Relaxed structures: C2/m CuAl(11-2) on Fm-3m NaBr(100)

2 cells of CuAl(11-2) on 6 of NaBr(100), with [132] along [011]; the film is strained by −0.9% and −2.4% in the plane and +1.3% along its normal. The learned potential PET-MAD placed the film on the substrate, for up to three pairs of terminations. DFT then relaxed up to 6 Å on each side of the interface, with the rest of the substrate held and the rest of the film rigid, and the same atoms of each slab alone.

The interface (50 Al, 42 Br, 50 Cu and 42 Na atoms), relaxed in r2SCAN+rVV10:
184
Lattice="8.3299 0 0 0 12.4949 0 0 0 46.08" pbc="T T F"
Br 2.084 2.077 7.019
Br 6.249 2.077 7.019
Br 2.084 6.242 7.019
Br 6.249 6.242 7.019
Br 2.084 10.407 7.019
Br 6.249 10.407 7.019
Na 0.003 4.162 7.148
Na 4.168 4.162 7.148
Na 0.003 8.327 7.148
Na 4.168 8.327 7.148
Na 0.003 12.492 7.148
Na 4.168 12.492 7.148
Na 2.091 2.085 10.01
Na 6.256 2.085 10.01
Br 0 4.162 10.047
Br 4.165 4.162 10.047
Na 2.091 6.25 10.01
Na 6.256 6.25 10.01
Br 0 8.327 10.047
Br 4.165 8.327 10.047
Na 2.091 10.415 10.01
Na 6.256 10.415 10.01
Br 0 12.492 10.047
Br 4.165 12.492 10.047
Na 0 0 12.98
Na 4.165 0 12.98
Br 2.083 2.083 12.98
Br 6.247 2.083 12.98
Na 0 4.165 12.98
Na 4.165 4.165 12.98
Br 2.083 6.247 12.98
Br 6.247 6.247 12.98
Na 0 8.33 12.98
Na 4.165 8.33 12.98
Br 2.083 10.412 12.98
Br 6.247 10.412 12.98
Br 0 0 15.925
Br 4.165 0 15.925
Na 2.083 2.083 15.925
Na 6.247 2.083 15.925
Br 0 4.165 15.925
Br 4.165 4.165 15.925
Na 2.083 6.247 15.925
Na 6.247 6.247 15.925
Br 0 8.33 15.925
Br 4.165 8.33 15.925
Na 2.083 10.412 15.925
Na 6.247 10.412 15.925
Na 0 0 18.87
Na 4.165 0 18.87
Br 2.083 2.083 18.87
Br 6.247 2.083 18.87
Na 0 4.165 18.87
Na 4.165 4.165 18.87
Br 2.083 6.247 18.87
Br 6.247 6.247 18.87
Na 0 8.33 18.87
Na 4.165 8.33 18.87
Br 2.083 10.412 18.87
Br 6.247 10.412 18.87
Na 2.057 2.071 21.729
Na 6.249 2.089 21.752
Br 4.151 4.185 21.773
Br 8.316 4.202 21.771
Na 2.073 6.239 21.806
Na 6.23 6.255 21.841
Na 6.252 10.414 21.811
Na 2.059 10.453 21.775
Br 4.186 12.465 21.814
Br 8.292 12.464 21.84
Br 4.146 8.364 21.908
Br 8.326 8.35 21.958
Br 2.044 2.123 24.524
Br 6.251 2.089 24.597
Na 4.171 4.088 24.716
Na 8.275 4.135 24.705
Br 2.091 10.584 24.716
Na 4.121 0.183 24.78
Br 2.067 6.155 24.826
Br 6.18 6.211 24.767
Na 4.092 8.301 24.871
Na 0.015 0.184 25.016
Na 8.267 8.214 25.025
Br 6.245 10.497 25.189
Cu 2.23 5.119 27.135
Cu 2.212 11.244 27.157
Cu 3.535 3.093 27.717
Cu 3.538 9.29 27.818
Al 5.946 9.968 27.751
Al 1.12 3.106 27.954
Al 5.893 3.679 28.008
Al 4.908 1.208 28.15
Al 4.939 7.447 28.124
Al 1.11 9.273 28.07
Cu 7.388 1.697 28.216
Cu 7.364 7.962 28.243
Cu 2.453 0.938 28.38
Cu 2.493 7.186 28.504
Al 0.409 12.095 28.543
Al 0.403 5.909 28.562
Al 3.82 5.101 29.006
Al 3.852 11.338 28.982
Cu 6.33 5.84 29.127
Cu 6.323 12.066 29.075
Cu 7.736 3.844 29.6
Cu 7.68 10.079 29.588
Cu 0.731 1.826 30.149
Al 3.262 2.547 30.166
Cu 0.705 8.057 30.226
Al 3.215 8.796 30.254
Al 6.589 1.83 30.554
Al 6.587 8.078 30.587
Al 2.109 0.05 30.835
Cu 4.569 0.439 30.753
Cu 4.556 6.699 30.763
Al 2.097 6.278 30.872
Cu 7.983 12.145 31.033
Cu 7.984 5.877 31.07
Al 5.919 4.501 31.178
Al 5.923 10.761 31.185
Al 1.027 3.757 31.568
Cu 3.478 4.51 31.607
Al 1.007 10.028 31.562
Cu 3.477 10.778 31.606
Cu 4.869 2.53 32.197
Cu 4.866 8.784 32.207
Cu 6.24 0.529 32.737
Cu 6.24 6.776 32.737
Al 0.386 1.287 32.761
Al 0.386 7.535 32.761
Al 3.785 0.543 33.154
Al 3.785 6.79 33.154
Cu 1.736 5.414 33.297
Cu 1.736 11.662 33.297
Al 7.605 5.008 33.453
Al 7.605 11.256 33.453
Cu 5.143 4.601 33.609
Cu 5.143 10.849 33.609
Al 3.093 3.225 33.752
Al 3.093 9.472 33.752
Al 6.495 2.481 34.147
Al 6.495 8.728 34.147
Cu 0.649 3.245 34.169
Cu 0.649 9.492 34.169
Cu 2.002 1.235 34.706
Cu 2.002 7.482 34.706
Cu 3.38 5.461 35.242
Cu 3.38 11.708 35.242
Al 5.839 6.246 35.306
Al 5.839 12.493 35.306
Al 0.952 5.504 35.734
Al 0.952 11.751 35.734
Cu 7.202 4.119 35.792
Cu 7.202 10.366 35.792
Al 4.757 3.723 36.016
Al 4.757 9.97 36.016
Cu 2.306 3.326 36.158
Cu 2.306 9.573 36.158
Al 0.267 1.933 36.315
Al 0.267 8.181 36.315
Al 3.618 1.193 36.632
Al 3.618 7.441 36.632
Cu 6.138 1.945 36.673
Cu 6.138 8.192 36.673
Cu 7.425 6.147 37.284
Cu 7.425 12.395 37.284
Cu 0.509 4.167 37.777
Cu 0.509 10.415 37.777
Al 3.176 4.905 37.93
Al 3.176 11.152 37.93
Al 6.394 4.141 38.288
Al 6.394 10.388 38.288
Cu 4.382 2.781 38.376
Cu 4.382 9.029 38.376
Cu 7.763 2.062 38.64
Cu 7.763 8.309 38.64
Al 0.991 0.105 38.788
Al 5.634 0.597 38.777
Al 1.931 2.595 38.761
Al 0.991 6.353 38.788
Al 5.634 6.845 38.777
Al 1.931 8.842 38.761
Cu 3.29 0.703 39.121
Cu 3.29 6.951 39.121

The strained slab of C2/m CuAl(11-2) alone (50 Al and 50 Cu atoms), relaxed in r2SCAN+rVV10:
100
Lattice="8.3299 0 0 0 12.4949 0 0 0 25.6" pbc="T T F"
Cu 2.194 5.032 6.866
Cu 2.194 11.28 6.87
Cu 3.485 3.046 7.316
Cu 3.485 9.293 7.315
Al 1.04 2.995 7.444
Al 1.039 9.241 7.441
Al 5.855 3.656 7.558
Al 5.858 9.903 7.554
Al 4.861 1.153 7.651
Al 4.861 7.402 7.653
Cu 7.295 1.692 7.796
Cu 7.295 7.939 7.795
Cu 2.435 0.921 8.023
Cu 2.435 7.169 8.022
Al 0.339 5.893 8.11
Al 0.338 12.142 8.109
Al 3.825 5.072 8.626
Al 3.829 11.317 8.627
Cu 6.284 5.823 8.673
Cu 6.284 12.07 8.673
Cu 7.707 3.83 9.155
Cu 7.707 10.078 9.155
Cu 0.689 1.813 9.724
Cu 0.689 8.061 9.723
Al 3.205 2.541 9.761
Al 3.204 8.788 9.761
Al 6.553 1.823 10.136
Al 6.553 8.071 10.136
Cu 4.528 0.439 10.345
Cu 4.528 6.686 10.345
Al 2.062 0.021 10.409
Al 2.062 6.27 10.41
Cu 7.949 5.876 10.627
Cu 7.949 12.123 10.627
Al 5.887 4.49 10.741
Al 5.888 10.737 10.742
Al 0.983 3.749 11.14
Al 0.983 9.996 11.14
Cu 3.44 4.507 11.192
Cu 3.44 10.754 11.192
Cu 4.83 2.52 11.767
Cu 4.83 8.768 11.767
Cu 6.198 0.514 12.307
Al 0.344 1.272 12.331
Cu 6.198 6.762 12.307
Al 0.344 7.52 12.331
Al 3.744 0.528 12.724
Al 3.744 6.776 12.724
Cu 1.694 5.4 12.867
Cu 1.694 11.647 12.867
Al 7.563 4.994 13.023
Al 7.563 11.241 13.023
Cu 5.101 4.587 13.179
Cu 5.101 10.834 13.179
Al 3.051 3.21 13.322
Al 3.051 9.458 13.322
Al 6.453 2.466 13.717
Cu 0.607 3.23 13.74
Al 6.453 8.714 13.717
Cu 0.607 9.477 13.74
Cu 1.96 1.22 14.276
Cu 1.96 7.467 14.276
Cu 3.338 5.446 14.812
Cu 3.338 11.694 14.812
Al 5.797 6.231 14.876
Al 5.797 12.479 14.876
Al 0.91 5.489 15.304
Al 0.91 11.736 15.304
Cu 7.16 4.104 15.363
Cu 7.16 10.352 15.363
Al 4.715 3.708 15.586
Al 4.715 9.956 15.586
Cu 2.264 3.311 15.728
Cu 2.264 9.558 15.728
Al 0.225 1.919 15.885
Al 0.225 8.166 15.885
Al 3.576 1.179 16.202
Cu 6.096 1.93 16.243
Al 3.576 7.426 16.202
Cu 6.096 8.178 16.243
Cu 7.383 6.133 16.854
Cu 7.383 12.38 16.854
Cu 0.467 4.153 17.347
Cu 0.467 10.4 17.347
Al 3.134 4.89 17.5
Al 3.134 11.137 17.5
Cu 4.34 2.767 17.946
Al 6.352 4.126 17.858
Cu 4.34 9.014 17.946
Al 6.352 10.374 17.858
Cu 7.721 2.047 18.21
Cu 7.721 8.294 18.21
Al 5.592 0.583 18.347
Al 1.889 2.58 18.331
Al 5.592 6.83 18.347
Al 1.889 8.828 18.331
Al 0.949 0.091 18.359
Al 0.949 6.338 18.359
Cu 3.248 0.689 18.691
Cu 3.248 6.936 18.691

The interface (50 Al, 42 Br, 50 Cu and 42 Na atoms), relaxed in r2SCAN+rVV10:
184
Lattice="8.3299 0 0 0 12.4949 0 0 0 46.08" pbc="T T F"
Br 2.084 2.077 7.133
Br 6.249 2.077 7.133
Br 2.084 6.242 7.133
Br 6.249 6.242 7.133
Br 2.084 10.407 7.133
Br 6.249 10.407 7.133
Na 0.003 4.162 7.262
Na 4.168 4.162 7.262
Na 0.003 8.327 7.262
Na 4.168 8.327 7.262
Na 0.003 12.492 7.262
Na 4.168 12.492 7.262
Na 2.091 2.085 10.124
Na 6.256 2.085 10.124
Na 2.091 6.25 10.124
Na 6.256 6.25 10.124
Na 2.091 10.415 10.124
Na 6.256 10.415 10.124
Br 0 4.162 10.161
Br 4.165 4.162 10.161
Br 0 8.327 10.161
Br 4.165 8.327 10.161
Br 0 12.492 10.161
Br 4.165 12.492 10.161
Na 0 0 13.094
Na 4.165 0 13.094
Br 2.083 2.083 13.094
Br 6.247 2.083 13.094
Na 0 4.165 13.094
Na 4.165 4.165 13.094
Br 2.083 6.247 13.094
Br 6.247 6.247 13.094
Na 0 8.33 13.094
Na 4.165 8.33 13.094
Br 2.083 10.412 13.094
Br 6.247 10.412 13.094
Br 0 0 16.039
Br 4.165 0 16.039
Na 2.083 2.083 16.039
Na 6.247 2.083 16.039
Br 0 4.165 16.039
Br 4.165 4.165 16.039
Na 2.083 6.247 16.039
Na 6.247 6.247 16.039
Br 0 8.33 16.039
Br 4.165 8.33 16.039
Na 2.083 10.412 16.039
Na 6.247 10.412 16.039
Na 0 0 18.984
Na 4.165 0 18.984
Br 2.083 2.083 18.984
Br 6.247 2.083 18.984
Na 0 4.165 18.984
Na 4.165 4.165 18.984
Br 2.083 6.247 18.984
Br 6.247 6.247 18.984
Na 0 8.33 18.984
Na 4.165 8.33 18.984
Br 2.083 10.412 18.984
Br 6.247 10.412 18.984
Na 6.228 10.402 21.816
Br 4.183 0.034 21.947
Br 8.298 0.013 21.94
Na 6.247 2.1 21.882
Na 2.072 6.253 21.949
Na 6.267 6.279 21.907
Br 0.021 8.329 21.903
Br 4.148 8.299 21.896
Na 2.095 10.444 21.851
Na 2.075 2.076 21.977
Br 4.172 4.194 22.009
Br 8.329 4.186 22.017
Br 2.108 10.401 24.67
Br 6.19 10.357 24.658
Na 4.069 8.341 24.846
Br 6.274 2.017 24.89
Br 2.045 2.066 24.902
Br 6.316 6.434 24.857
Na 0.058 8.464 24.856
Na 0.09 12.388 24.947
Na 3.994 4.241 24.956
Na 4.116 12.445 25.036
Na 8.32 4.206 25.061
Br 2.075 6.338 25.12
Cu 5.779 9.501 26.94
Cu 5.641 3.096 26.992
Cu 6.871 7.182 27.363
Cu 6.924 0.99 27.487
Cu 8.176 11.439 28.002
Cu 8.16 5.149 28.057
Al 2.246 5.79 28.08
Al 5.729 5.188 28.225
Al 2.233 12.046 28.236
Al 1.271 3.274 28.298
Al 1.281 9.563 28.323
Al 5.755 11.533 28.288
Cu 3.706 3.8 28.364
Cu 3.736 10.077 28.364
Al 5.056 7.976 28.77
Cu 7.233 9.261 28.802
Al 5.065 1.724 28.92
Cu 7.222 3.033 28.853
Al 0.187 0.928 29.33
Al 0.185 7.17 29.252
Cu 2.647 7.926 29.319
Cu 2.649 1.701 29.392
Cu 4.036 5.945 29.838
Cu 4.045 12.19 29.916
Cu 5.386 10.179 30.433
Cu 5.376 3.94 30.454
Al 7.894 4.688 30.517
Al 7.929 10.932 30.469
Al 2.924 3.928 30.776
Al 2.916 10.159 30.764
Cu 0.883 2.575 31.031
Cu 0.886 8.795 31.004
Al 6.756 8.387 31.12
Al 6.761 2.158 31.167
Cu 4.314 1.749 31.349
Cu 4.31 8 31.285
Al 2.258 6.619 31.434
Al 2.249 0.37 31.459
Cu 8.15 0.389 31.92
Al 5.668 5.882 31.851
Cu 8.15 6.643 31.904
Al 5.689 12.112 31.856
Cu 1.209 10.879 32.446
Cu 1.215 4.644 32.453
Cu 2.577 2.645 33.008
Al 5.053 3.403 33.032
Cu 2.577 8.892 33.008
Al 5.053 9.65 33.032
Al 0.123 2.659 33.425
Al 0.123 8.906 33.425
Cu 6.403 1.283 33.568
Cu 6.403 7.53 33.568
Al 3.942 0.877 33.724
Al 3.942 7.124 33.724
Cu 1.48 0.469 33.88
Cu 1.48 6.717 33.88
Al 7.76 5.341 34.023
Al 7.76 11.588 34.023
Al 2.849 4.575 34.4
Cu 5.317 5.355 34.443
Al 2.849 10.823 34.4
Cu 5.317 11.602 34.443
Cu 6.675 3.345 34.961
Cu 6.675 9.593 34.961
Cu 8.049 1.322 35.513
Cu 8.049 7.569 35.513
Al 2.153 2.117 35.595
Al 2.153 8.365 35.595
Al 5.624 1.359 36.004
Al 5.624 7.606 36.004
Cu 3.539 6.234 36.056
Cu 3.539 12.481 36.056
Al 1.089 5.794 36.244
Al 1.089 12.042 36.244
Cu 6.983 5.443 36.439
Cu 6.983 11.691 36.439
Al 4.959 4.043 36.598
Al 4.959 10.291 36.598
Al 8.086 3.238 37.031
Cu 2.505 4.072 36.958
Al 8.086 9.485 37.031
Cu 2.505 10.319 36.958
Cu 3.765 2.01 37.552
Cu 3.765 8.258 37.552
Cu 5.179 0.023 38.067
Cu 5.179 6.27 38.067
Al 7.916 0.766 38.23
Al 7.916 7.014 38.23
Al 2.717 6.245 38.547
Al 2.717 12.493 38.547
Cu 0.723 4.842 38.602
Cu 0.723 11.09 38.602
Al 1.743 2.584 38.813
Al 1.743 8.831 38.813
Al 5.797 2.251 38.873
Cu 4.13 4.152 38.933
Al 5.797 8.498 38.873
Cu 4.13 10.399 38.933
Al 6.665 4.673 39.031
Al 6.665 10.921 39.031

The strained slab of C2/m CuAl(11-2) alone (50 Al and 50 Cu atoms), relaxed in r2SCAN+rVV10:
100
Lattice="8.3299 0 0 0 12.4949 0 0 0 25.6" pbc="T T F"
Cu 5.574 3.093 6.76
Cu 5.573 9.34 6.759
Cu 6.885 0.98 7.255
Cu 6.884 7.228 7.255
Cu 8.133 5.176 7.781
Cu 8.134 11.423 7.781
Al 5.673 5.232 7.89
Al 5.673 11.479 7.89
Al 2.212 5.769 7.983
Al 2.212 12.017 7.982
Al 1.228 3.274 8.078
Al 1.228 9.521 8.078
Cu 3.662 3.792 8.156
Cu 3.662 10.04 8.157
Al 5.019 1.684 8.625
Cu 7.178 3.028 8.556
Al 5.019 7.932 8.626
Cu 7.178 9.276 8.555
Al 0.165 0.92 9.089
Cu 2.618 1.679 9.135
Al 0.165 7.168 9.088
Cu 2.618 7.927 9.135
Cu 4.031 5.924 9.645
Cu 4.031 12.172 9.645
Cu 5.361 3.919 10.167
Al 7.878 4.672 10.233
Cu 5.361 10.167 10.167
Al 7.877 10.92 10.233
Al 2.895 3.909 10.55
Al 2.895 10.156 10.55
Cu 0.862 2.551 10.801
Cu 0.862 8.798 10.801
Al 6.731 2.132 10.89
Al 6.731 8.379 10.89
Cu 4.285 1.731 11.1
Cu 4.285 7.978 11.1
Al 2.224 0.346 11.207
Al 2.224 6.593 11.206
Al 5.65 5.846 11.616
Al 5.65 12.094 11.616
Cu 8.117 0.372 11.678
Cu 8.117 6.62 11.678
Cu 1.177 4.619 12.217
Cu 1.177 10.867 12.217
Cu 2.54 2.622 12.772
Al 5.016 3.381 12.796
Cu 2.54 8.87 12.772
Al 5.016 9.628 12.796
Al 0.086 2.636 13.19
Al 0.086 8.884 13.19
Cu 6.366 1.261 13.333
Cu 6.366 7.508 13.333
Al 3.905 0.855 13.489
Al 3.905 7.102 13.489
Cu 1.443 0.447 13.645
Cu 1.443 6.695 13.645
Al 7.723 5.318 13.787
Al 7.723 11.566 13.787
Al 2.812 4.553 14.165
Cu 5.28 5.332 14.207
Al 2.812 10.801 14.165
Cu 5.28 11.58 14.207
Cu 6.638 3.323 14.725
Cu 6.638 9.57 14.725
Cu 8.012 1.3 15.277
Cu 8.012 7.547 15.277
Al 2.116 2.095 15.359
Al 2.116 8.343 15.359
Al 5.587 1.337 15.768
Cu 3.502 6.211 15.82
Al 5.587 7.584 15.768
Cu 3.502 12.459 15.82
Al 1.052 5.772 16.008
Al 1.052 12.019 16.008
Cu 6.946 5.421 16.204
Cu 6.946 11.668 16.204
Al 4.922 4.021 16.362
Al 4.922 10.268 16.362
Cu 2.468 4.049 16.722
Cu 2.468 10.297 16.722
Al 8.049 3.216 16.796
Al 8.049 9.463 16.796
Cu 3.728 1.988 17.317
Cu 3.728 8.236 17.317
Cu 5.142 0.001 17.832
Cu 5.142 6.248 17.832
Al 7.879 0.744 17.994
Al 7.879 6.992 17.994
Al 2.68 6.223 18.312
Al 2.68 12.47 18.312
Cu 0.686 4.82 18.366
Cu 0.686 11.068 18.366
Al 5.76 2.229 18.637
Al 1.706 2.562 18.578
Al 5.76 8.476 18.637
Al 1.706 8.809 18.578
Cu 4.093 4.129 18.698
Cu 4.093 10.377 18.698
Al 6.628 4.651 18.795
Al 6.628 10.899 18.795

The interface (50 Al, 42 Br, 50 Cu and 42 Na atoms), relaxed in r2SCAN+rVV10:
184
Lattice="8.3299 0 0 0 12.4949 0 0 0 46.08" pbc="T T F"
Br 2.084 2.077 6.993
Br 6.249 2.077 6.993
Br 2.084 6.242 6.993
Br 6.249 6.242 6.993
Br 2.084 10.407 6.993
Br 6.249 10.407 6.993
Na 0.003 4.162 7.122
Na 4.168 4.162 7.122
Na 0.003 8.327 7.122
Na 4.168 8.327 7.122
Na 0.003 12.492 7.122
Na 4.168 12.492 7.122
Na 2.091 2.085 9.984
Na 6.256 2.085 9.984
Br 0 4.162 10.021
Br 4.165 4.162 10.021
Na 2.091 6.25 9.984
Na 6.256 6.25 9.984
Br 0 8.327 10.021
Br 4.165 8.327 10.021
Na 2.091 10.415 9.984
Na 6.256 10.415 9.984
Br 0 12.492 10.021
Br 4.165 12.492 10.021
Na 0 0 12.954
Na 4.165 0 12.954
Br 2.083 2.083 12.954
Br 6.247 2.083 12.954
Na 0 4.165 12.954
Na 4.165 4.165 12.954
Br 2.083 6.247 12.954
Br 6.247 6.247 12.954
Na 0 8.33 12.954
Na 4.165 8.33 12.954
Br 2.083 10.412 12.954
Br 6.247 10.412 12.954
Br 0 0 15.899
Br 4.165 0 15.899
Na 2.083 2.083 15.899
Na 6.247 2.083 15.899
Br 0 4.165 15.899
Br 4.165 4.165 15.899
Na 2.083 6.247 15.899
Na 6.247 6.247 15.899
Br 0 8.33 15.899
Br 4.165 8.33 15.899
Na 2.083 10.412 15.899
Na 6.247 10.412 15.899
Na 0 0 18.844
Na 4.165 0 18.844
Br 2.083 2.083 18.844
Br 6.247 2.083 18.844
Na 0 4.165 18.844
Na 4.165 4.165 18.844
Br 2.083 6.247 18.844
Br 6.247 6.247 18.844
Na 0 8.33 18.844
Na 4.165 8.33 18.844
Br 2.083 10.412 18.844
Br 6.247 10.412 18.844
Na 6.241 2.075 21.728
Br 0.022 4.136 21.737
Na 2.098 6.239 21.72
Na 6.28 6.239 21.727
Na 2.116 2.068 21.798
Br 4.182 4.165 21.777
Br 0.018 8.343 21.751
Br 4.195 8.323 21.755
Na 2.11 10.427 21.773
Na 6.254 10.419 21.798
Br 0.007 0.008 21.855
Br 4.181 0.001 21.856
Br 6.226 2.177 24.634
Na 0.064 4.197 24.613
Br 2.119 6.197 24.586
Br 6.383 6.23 24.649
Na 4.178 8.213 24.638
Na 0.133 8.296 24.64
Na 4.215 4.269 24.734
Br 2.139 10.405 24.689
Br 2.091 2.128 24.83
Br 6.269 10.316 24.786
Na 0.056 12.444 24.846
Na 4.218 12.481 24.999
Cu 5.455 2.654 27.278
Cu 5.455 8.957 27.371
Al 3.095 2.768 27.631
Al 6.817 6.982 27.553
Al 3.08 9.054 27.692
Al 6.809 0.767 27.848
Cu 0.983 7.563 27.834
Al 7.76 9.497 27.798
Cu 0.963 1.287 27.87
Al 7.702 3.258 27.92
Cu 4.367 0.61 28.127
Cu 4.363 6.896 28.077
Al 2.403 5.488 28.182
Al 2.417 11.709 28.237
Al 5.49 4.766 28.469
Al 5.55 10.993 28.595
Cu 8.262 5.495 28.699
Cu 8.282 11.692 28.72
Cu 1.369 3.491 29.192
Cu 1.342 9.724 29.24
Cu 2.626 1.453 29.785
Al 5.216 2.211 29.801
Cu 2.62 7.694 29.802
Al 5.184 8.452 29.825
Al 0.175 1.465 30.205
Al 0.158 7.702 30.169
Cu 6.468 6.309 30.332
Cu 6.492 0.054 30.378
Al 4.025 5.942 30.475
Al 4.03 12.208 30.52
Cu 1.575 5.523 30.693
Cu 1.573 11.776 30.712
Al 7.833 4.159 30.772
Al 7.838 10.391 30.801
Al 2.949 3.407 31.187
Cu 5.39 4.162 31.208
Al 2.955 9.653 31.19
Cu 5.394 10.408 31.236
Cu 6.785 2.181 31.817
Cu 6.783 8.415 31.812
Cu 8.143 6.417 32.338
Cu 8.146 0.174 32.359
Al 2.279 0.951 32.372
Al 2.28 7.198 32.36
Al 5.703 0.183 32.775
Al 5.703 6.431 32.775
Cu 3.654 5.055 32.919
Cu 3.654 11.303 32.919
Al 1.192 4.649 33.074
Al 1.192 10.897 33.074
Cu 7.061 4.242 33.231
Cu 7.061 10.489 33.231
Al 5.011 2.866 33.373
Al 5.011 9.113 33.373
Al 0.082 2.122 33.768
Cu 2.557 2.881 33.792
Al 0.082 8.369 33.768
Cu 2.557 9.128 33.792
Cu 3.924 0.872 34.325
Cu 3.924 7.12 34.325
Cu 5.302 5.107 34.866
Al 7.761 5.895 34.925
Cu 5.302 11.354 34.866
Al 7.761 12.142 34.925
Al 2.855 5.139 35.336
Al 2.855 11.386 35.336
Cu 0.782 3.755 35.435
Cu 0.782 10.002 35.435
Cu 4.22 2.936 35.75
Al 6.683 3.37 35.652
Cu 4.22 9.184 35.75
Al 6.683 9.618 35.652
Al 2.168 1.556 35.912
Al 2.168 7.803 35.912
Al 5.56 0.84 36.274
Cu 8.043 1.577 36.341
Al 5.56 7.087 36.274
Cu 8.043 7.825 36.341
Cu 1.007 5.782 36.895
Cu 1.007 12.029 36.895
Cu 2.446 3.796 37.385
Al 4.904 4.576 37.415
Cu 2.446 10.044 37.385
Al 4.904 10.823 37.415
Cu 6.285 2.454 38.008
Al 0.078 3.72 37.974
Cu 6.285 8.702 38.008
Al 0.078 9.968 37.974
Cu 1.435 1.673 38.259
Cu 1.435 7.921 38.259
Al 3.873 2.216 38.379
Al 3.873 8.463 38.379
Al 2.873 5.976 38.467
Al 2.873 12.223 38.467
Al 7.678 0.366 38.583
Al 7.678 6.613 38.583
Cu 5.238 0.32 38.746
Cu 5.238 6.567 38.746
Cu 6.538 4.576 39.186
Cu 6.538 10.824 39.186

The strained slab of C2/m CuAl(11-2) alone (50 Al and 50 Cu atoms), relaxed in r2SCAN+rVV10:
100
Lattice="8.3299 0 0 0 12.4949 0 0 0 25.6" pbc="T T F"
Cu 5.477 2.67 6.904
Cu 5.477 8.917 6.904
Al 6.85 0.774 7.207
Al 3.106 2.769 7.173
Al 7.791 3.284 7.205
Al 6.85 7.021 7.207
Al 3.106 9.016 7.172
Al 7.792 9.531 7.204
Cu 1.02 1.302 7.353
Cu 1.02 7.549 7.353
Cu 4.387 0.613 7.616
Cu 4.387 6.861 7.616
Al 2.418 5.469 7.717
Al 2.418 11.716 7.717
Al 5.573 4.75 8.031
Al 5.574 10.997 8.031
Cu 8.285 5.467 8.223
Cu 8.284 11.714 8.223
Cu 1.342 3.473 8.718
Cu 1.342 9.721 8.718
Cu 2.632 1.445 9.321
Al 5.192 2.203 9.34
Cu 2.632 7.693 9.321
Al 5.192 8.451 9.34
Al 0.164 1.46 9.664
Al 0.164 7.707 9.664
Cu 6.486 0.056 9.86
Cu 6.486 6.303 9.86
Al 4.036 5.935 9.992
Al 4.036 12.182 9.992
Cu 1.579 5.519 10.21
Cu 1.579 11.766 10.21
Al 7.833 4.139 10.277
Al 7.833 10.386 10.277
Al 2.954 3.404 10.69
Cu 5.401 4.161 10.746
Al 2.954 9.652 10.69
Cu 5.401 10.408 10.746
Cu 6.795 2.166 11.324
Cu 6.795 8.413 11.324
Cu 8.148 0.161 11.851
Al 2.289 0.938 11.874
Cu 8.148 6.408 11.851
Al 2.289 7.186 11.874
Al 5.707 0.172 12.282
Al 5.707 6.419 12.282
Cu 3.657 5.044 12.425
Cu 3.657 11.291 12.425
Al 1.196 4.638 12.582
Al 1.196 10.885 12.582
Cu 7.064 4.23 12.738
Cu 7.064 10.478 12.738
Al 5.014 2.854 12.88
Al 5.014 9.101 12.88
Al 0.086 2.11 13.275
Cu 2.561 2.869 13.299
Al 0.086 8.357 13.275
Cu 2.561 9.116 13.299
Cu 3.928 0.861 13.832
Cu 3.928 7.108 13.832
Cu 5.306 5.095 14.373
Al 7.765 5.883 14.432
Cu 5.306 11.343 14.373
Al 7.765 12.13 14.432
Al 2.859 5.127 14.843
Al 2.859 11.374 14.843
Cu 0.786 3.743 14.942
Cu 0.786 9.991 14.942
Al 6.687 3.359 15.159
Al 6.687 9.606 15.159
Cu 4.224 2.924 15.257
Cu 4.224 9.172 15.257
Al 2.172 1.545 15.419
Al 2.172 7.792 15.419
Al 5.564 0.828 15.781
Cu 8.047 1.565 15.848
Al 5.564 7.076 15.781
Cu 8.047 7.813 15.848
Cu 1.011 5.77 16.402
Cu 1.011 12.018 16.402
Cu 2.45 3.785 16.892
Al 4.908 4.564 16.922
Cu 2.45 10.032 16.892
Al 4.908 10.812 16.922
Cu 6.289 2.443 17.515
Al 0.082 3.709 17.481
Cu 6.289 8.69 17.515
Al 0.082 9.956 17.481
Cu 1.439 1.662 17.767
Cu 1.439 7.909 17.767
Al 3.877 2.204 17.886
Al 3.877 8.452 17.886
Al 2.877 5.964 17.974
Al 2.877 12.211 17.974
Al 7.682 0.354 18.09
Al 7.682 6.602 18.09
Cu 5.242 0.308 18.253
Cu 5.242 6.556 18.253
Cu 6.542 4.565 18.692
Cu 6.542 10.812 18.692
